Relaxed structures from a DFT study of COOH adsorbed on Mo/Si-terminated tetragonal MoSi2(110)

They can include metastable forms and reference structures, such as a clean host or a free molecule. Learned potentials proposed many of the starting structures, and made any amorphous part.

A slab (CHMo28O2Si56), relaxed in rev-vdW-DF2 with the first 42 atoms held:
88
Lattice="12.0174 0 0 -6.0044 10.4182 0 0 0 22.5" pbc="T T F"
Si 10.746 0.245 6
Mo 8.155 0.744 6
Si 5.564 1.243 6
Si 3.021 1.733 6
Mo 0.43 2.232 6
Si 9.857 2.732 6
Si 7.314 3.222 6
Mo 4.723 3.721 6
Si 2.132 4.22 6
Si -0.411 4.71 6
Mo -3.002 5.209 6
Si 6.424 5.708 6
Si 3.881 6.198 6
Mo 1.29 6.697 6
Si -1.301 7.197 6
Si -3.844 7.686 6
Mo 5.583 8.186 6
Si 2.992 8.685 6
Si 0.449 9.175 6
Mo -2.142 9.674 6
Si -4.733 10.173 6
Mo 0 0 8.274
Si 9.426 0.499 8.274
Si 6.884 0.989 8.274
Mo 4.293 1.488 8.274
Si 1.702 1.988 8.274
Si -0.841 2.477 8.274
Mo 8.585 2.977 8.274
Si 5.994 3.476 8.274
Si 3.451 3.966 8.274
Mo 0.86 4.465 8.274
Si -1.731 4.964 8.274
Si 7.744 5.454 8.274
Mo 5.153 5.953 8.274
Si 2.562 6.452 8.274
Si 0.019 6.942 8.274
Mo -2.572 7.441 8.274
Si 6.854 7.941 8.274
Si 4.312 8.431 8.274
Mo 1.721 8.93 8.274
Si -0.871 9.429 8.274
Si -3.413 9.919 8.274
Mo 8.154 0.742 10.51
Mo 0.437 2.23 10.507
Mo 4.727 3.72 10.524
Mo -2.999 5.219 10.543
Mo 1.29 6.695 10.52
Mo 5.576 8.191 10.512
Mo -2.142 9.673 10.52
Si 10.742 0.249 10.566
Si 5.567 1.245 10.563
Si 3.024 1.736 10.568
Si 9.857 2.729 10.56
Si 7.318 3.229 10.577
Si 2.136 4.217 10.564
Si -0.414 4.707 10.57
Si 6.425 5.716 10.573
Si 3.875 6.198 10.564
Si -1.294 7.196 10.559
Si -3.838 7.685 10.586
Si 2.989 8.685 10.571
Si 0.446 9.175 10.57
Si -4.731 10.171 10.565
Mo 12.01 0.002 12.714
Mo 4.3 1.487 12.72
Mo 8.602 2.962 12.714
Mo 0.864 4.451 12.713
Mo 5.137 5.966 12.708
Mo 1.705 8.931 12.722
Si 9.394 0.475 12.818
Si 6.917 0.991 12.808
Si 1.671 1.976 12.811
Si -0.817 2.476 12.8
Si 5.973 3.48 12.847
Si 3.477 3.975 12.822
Si -1.733 4.944 12.827
Si 2.523 6.457 12.842
Si 0.04 6.912 12.84
Mo -2.593 7.47 12.804
Si 6.831 7.94 12.789
Si 4.333 8.431 12.822
Si -0.907 9.424 12.815
Si -3.406 9.934 12.833
Si 7.656 5.353 13.027
C -3.182 6.728 14.717
O 7.955 5.754 14.795
O -2.781 7.181 15.909
H -3.246 6.667 16.61

A slab (CHMo28O2Si56), relaxed in rev-vdW-DF2 with the first 42 atoms held:
88
Lattice="12.0174 0 0 -6.0044 10.4182 0 0 0 22.5" pbc="T T F"
Si 10.746 0.245 6
Mo 8.155 0.744 6
Si 5.564 1.243 6
Si 3.021 1.733 6
Mo 0.43 2.232 6
Si 9.857 2.732 6
Si 7.314 3.222 6
Mo 4.723 3.721 6
Si 2.132 4.22 6
Si -0.411 4.71 6
Mo -3.002 5.209 6
Si 6.424 5.708 6
Si 3.881 6.198 6
Mo 1.29 6.697 6
Si -1.301 7.197 6
Si -3.844 7.686 6
Mo 5.583 8.186 6
Si 2.992 8.685 6
Si 0.449 9.175 6
Mo -2.142 9.674 6
Si -4.733 10.173 6
Mo 0 0 8.274
Si 9.426 0.499 8.274
Si 6.884 0.989 8.274
Mo 4.293 1.488 8.274
Si 1.702 1.988 8.274
Si -0.841 2.477 8.274
Mo 8.585 2.977 8.274
Si 5.994 3.476 8.274
Si 3.451 3.966 8.274
Mo 0.86 4.465 8.274
Si -1.731 4.964 8.274
Si 7.744 5.454 8.274
Mo 5.153 5.953 8.274
Si 2.562 6.452 8.274
Si 0.019 6.942 8.274
Mo -2.572 7.441 8.274
Si 6.854 7.941 8.274
Si 4.312 8.431 8.274
Mo 1.721 8.93 8.274
Si -0.871 9.429 8.274
Si -3.413 9.919 8.274
Mo 0.429 2.228 10.515
Mo 4.719 3.727 10.51
Mo -3.003 5.212 10.512
Mo 1.292 6.686 10.506
Mo 5.59 8.183 10.504
Mo -2.135 9.674 10.531
Si 10.747 0.242 10.562
Mo 8.153 0.755 10.561
Si 5.559 1.253 10.568
Si 3.013 1.734 10.566
Si 9.854 2.738 10.592
Si 7.33 3.225 10.599
Si 2.13 4.215 10.568
Si -0.413 4.707 10.559
Si 6.428 5.708 10.558
Si 3.878 6.2 10.561
Si -1.295 7.197 10.558
Si -3.841 7.691 10.563
Si 2.992 8.675 10.556
Si 0.451 9.172 10.584
Si -4.728 10.171 10.565
Mo 4.276 1.51 12.71
Mo 0.845 4.457 12.716
Mo 5.147 5.955 12.707
Mo -2.567 7.435 12.708
Mo 1.743 8.89 12.714
Mo 6.011 10.397 12.715
Si 9.451 0.431 12.8
Si 1.659 1.982 12.843
Si -0.818 2.459 12.823
Mo 8.591 3.042 12.823
Si 5.952 3.483 12.774
Si 3.465 3.966 12.821
Si -1.754 4.972 12.791
Si 7.751 5.486 12.81
Si 2.538 6.418 12.812
Si 0.046 6.935 12.803
Si 6.831 7.928 12.813
Si 4.334 8.417 12.793
Si -3.389 9.928 12.831
Si -0.902 9.415 12.882
Si 6.778 0.842 12.975
C 7.241 1.376 14.764
O 8.025 2.361 14.843
H 6.23 0.093 15.708
O 6.833 0.838 15.92

A slab (CHMo28O2Si56), relaxed in rev-vdW-DF2 with the first 42 atoms held:
88
Lattice="12.0174 0 0 -6.0044 10.4182 0 0 0 22.5" pbc="T T F"
Si 10.746 0.245 6
Mo 8.155 0.744 6
Si 5.564 1.243 6
Si 3.021 1.733 6
Mo 0.43 2.232 6
Si 9.857 2.732 6
Si 7.314 3.222 6
Mo 4.723 3.721 6
Si 2.132 4.22 6
Si -0.411 4.71 6
Mo -3.002 5.209 6
Si 6.424 5.708 6
Si 3.881 6.198 6
Mo 1.29 6.697 6
Si -1.301 7.197 6
Si -3.844 7.686 6
Mo 5.583 8.186 6
Si 2.992 8.685 6
Si 0.449 9.175 6
Mo -2.142 9.674 6
Si -4.733 10.173 6
Mo 0 0 8.274
Si 9.426 0.499 8.274
Si 6.884 0.989 8.274
Mo 4.293 1.488 8.274
Si 1.702 1.988 8.274
Si -0.841 2.477 8.274
Mo 8.585 2.977 8.274
Si 5.994 3.476 8.274
Si 3.451 3.966 8.274
Mo 0.86 4.465 8.274
Si -1.731 4.964 8.274
Si 7.744 5.454 8.274
Mo 5.153 5.953 8.274
Si 2.562 6.452 8.274
Si 0.019 6.942 8.274
Mo -2.572 7.441 8.274
Si 6.854 7.941 8.274
Si 4.312 8.431 8.274
Mo 1.721 8.93 8.274
Si -0.871 9.429 8.274
Si -3.413 9.919 8.274
Mo 8.139 0.749 10.514
Mo 0.432 2.224 10.53
Mo 4.716 3.721 10.513
Mo 9.01 5.215 10.512
Mo 1.286 6.696 10.511
Mo 5.587 8.191 10.529
Mo -2.141 9.674 10.512
Si -4.715 10.169 10.529
Si 10.733 0.247 10.62
Si 5.567 1.243 10.572
Si 3.02 1.734 10.579
Si 9.845 2.722 10.569
Si 7.311 3.224 10.567
Si 2.128 4.219 10.564
Si -0.418 4.711 10.561
Si 6.423 5.706 10.569
Si 3.875 6.197 10.564
Si -1.301 7.2 10.57
Si -3.848 7.689 10.578
Si 2.986 8.698 10.567
Si 0.45 9.174 10.57
Mo 4.294 1.485 12.726
Mo 8.584 2.992 12.719
Mo 0.848 4.466 12.71
Mo 5.141 5.948 12.715
Mo -2.575 7.454 12.723
Mo 1.722 8.918 12.721
Mo 12.007 0.001 12.779
Si -0.841 2.473 12.796
Si 5.974 3.478 12.803
Si 3.464 3.953 12.819
Si -1.752 4.977 12.806
Si 7.765 5.464 12.826
Si 2.536 6.444 12.81
Si 0.041 6.946 12.821
Si 4.318 8.434 12.794
Si -0.896 9.432 12.82
Si -3.413 9.928 12.802
Si 6.934 0.978 12.86
Si 1.672 2.017 12.855
Si 6.811 7.915 12.854
Si 9.327 0.523 13.161
C 11.189 0.158 14.762
O 9.916 0.407 14.891
H -5.295 10.27 15.794
O 11.782 0.037 15.958

A slab (CHMo28O2Si56), relaxed in rev-vdW-DF2 with the first 42 atoms held:
88
Lattice="12.0174 0 0 -6.0044 10.4182 0 0 0 22.5" pbc="T T F"
Si 10.746 0.245 6
Mo 8.155 0.744 6
Si 5.564 1.243 6
Si 3.021 1.733 6
Mo 0.43 2.232 6
Si 9.857 2.732 6
Si 7.314 3.222 6
Mo 4.723 3.721 6
Si 2.132 4.22 6
Si -0.411 4.71 6
Mo -3.002 5.209 6
Si 6.424 5.708 6
Si 3.881 6.198 6
Mo 1.29 6.697 6
Si -1.301 7.197 6
Si -3.844 7.686 6
Mo 5.583 8.186 6
Si 2.992 8.685 6
Si 0.449 9.175 6
Mo -2.142 9.674 6
Si -4.733 10.173 6
Mo 0 0 8.274
Si 9.426 0.499 8.274
Si 6.884 0.989 8.274
Mo 4.293 1.488 8.274
Si 1.702 1.988 8.274
Si -0.841 2.477 8.274
Mo 8.585 2.977 8.274
Si 5.994 3.476 8.274
Si 3.451 3.966 8.274
Mo 0.86 4.465 8.274
Si -1.731 4.964 8.274
Si 7.744 5.454 8.274
Mo 5.153 5.953 8.274
Si 2.562 6.452 8.274
Si 0.019 6.942 8.274
Mo -2.572 7.441 8.274
Si 6.854 7.941 8.274
Si 4.312 8.431 8.274
Mo 1.721 8.93 8.274
Si -0.871 9.429 8.274
Si -3.413 9.919 8.274
Mo 8.154 0.742 10.514
Mo 0.433 2.238 10.519
Mo 4.721 3.721 10.527
Mo -3 5.204 10.527
Mo 1.286 6.681 10.531
Mo 5.584 8.188 10.511
Mo -2.143 9.675 10.509
Si 10.744 0.242 10.566
Si 5.566 1.242 10.567
Si 3.023 1.734 10.559
Si 9.852 2.729 10.559
Si 7.31 3.219 10.577
Si 2.126 4.222 10.598
Si -0.405 4.709 10.599
Si 6.431 5.71 10.571
Si 3.889 6.197 10.554
Si -1.307 7.197 10.554
Si -3.847 7.688 10.563
Si 2.992 8.684 10.568
Si 0.448 9.175 10.566
Si -4.733 10.172 10.565
Mo 0.006 0.029 12.717
Mo 4.289 1.483 12.714
Mo 8.588 2.954 12.719
Mo 5.16 5.973 12.711
Mo -2.577 7.452 12.707
Mo 1.711 8.895 12.721
Si 9.384 0.483 12.833
Si 6.915 0.972 12.825
Si 1.705 1.938 12.79
Si -0.861 2.431 12.781
Si 3.508 3.969 12.847
Si -1.784 4.982 12.847
Si 2.61 6.507 12.782
Si -0.008 7.008 12.789
Si 6.824 7.952 12.823
Si 4.356 8.441 12.836
Si -0.908 9.442 12.827
Si -3.383 9.913 12.822
Si 5.956 3.492 12.858
Mo 0.864 4.483 12.878
Si 7.785 5.442 12.859
C 0.996 5.166 14.844
O 0.767 3.988 15.171
H 1.345 6.963 15.228
O 1.184 6.125 15.737

A slab (CHMo28O2Si56), relaxed in rev-vdW-DF2 with the first 42 atoms held:
88
Lattice="12.0174 0 0 -6.0044 10.4182 0 0 0 22.5" pbc="T T F"
Si 10.746 0.245 6
Mo 8.155 0.744 6
Si 5.564 1.243 6
Si 3.021 1.733 6
Mo 0.43 2.232 6
Si 9.857 2.732 6
Si 7.314 3.222 6
Mo 4.723 3.721 6
Si 2.132 4.22 6
Si -0.411 4.71 6
Mo -3.002 5.209 6
Si 6.424 5.708 6
Si 3.881 6.198 6
Mo 1.29 6.697 6
Si -1.301 7.197 6
Si -3.844 7.686 6
Mo 5.583 8.186 6
Si 2.992 8.685 6
Si 0.449 9.175 6
Mo -2.142 9.674 6
Si -4.733 10.173 6
Mo 0 0 8.274
Si 9.426 0.499 8.274
Si 6.884 0.989 8.274
Mo 4.293 1.488 8.274
Si 1.702 1.988 8.274
Si -0.841 2.477 8.274
Mo 8.585 2.977 8.274
Si 5.994 3.476 8.274
Si 3.451 3.966 8.274
Mo 0.86 4.465 8.274
Si -1.731 4.964 8.274
Si 7.744 5.454 8.274
Mo 5.153 5.953 8.274
Si 2.562 6.452 8.274
Si 0.019 6.942 8.274
Mo -2.572 7.441 8.274
Si 6.854 7.941 8.274
Si 4.312 8.431 8.274
Mo 1.721 8.93 8.274
Si -0.871 9.429 8.274
Si -3.413 9.919 8.274
Mo 8.152 0.753 10.501
Mo 0.43 2.228 10.521
Mo 4.723 3.714 10.505
Mo 9.007 5.207 10.503
Mo 5.586 8.188 10.525
Mo -2.144 9.671 10.511
Si 10.745 0.244 10.568
Si 5.565 1.239 10.559
Si 3.019 1.728 10.561
Si 9.855 2.728 10.559
Si 7.304 3.221 10.553
Si 2.13 4.218 10.594
Si -0.412 4.702 10.575
Si 6.428 5.707 10.561
Si 3.883 6.186 10.564
Mo 1.289 6.681 10.603
Si -1.304 7.185 10.553
Si -3.844 7.689 10.565
Si 2.998 8.694 10.571
Si 0.444 9.18 10.565
Si -4.732 10.17 10.568
Mo 0.009 0.014 12.72
Mo 4.29 1.48 12.709
Mo 8.57 2.982 12.694
Mo 5.158 5.94 12.703
Mo -2.556 7.422 12.704
Mo 1.728 9.006 12.699
Si 9.406 0.533 12.806
Si 6.907 1.016 12.805
Si 1.698 1.994 12.814
Si -0.851 2.47 12.815
Si 5.976 3.472 12.812
Si 3.509 3.955 12.805
Mo 0.824 4.392 12.793
Si -1.8 4.941 12.777
Si 7.755 5.448 12.826
Si 6.845 7.939 12.835
Si -0.892 9.472 12.834
Si -3.391 9.899 12.816
Si 2.715 6.622 12.918
Si -0.035 7.112 12.911
Si 4.363 8.476 12.859
C 1.785 5.772 14.329
O 0.434 5.975 14.32
H 3.18 5.178 15.47
O 2.219 5.36 15.55
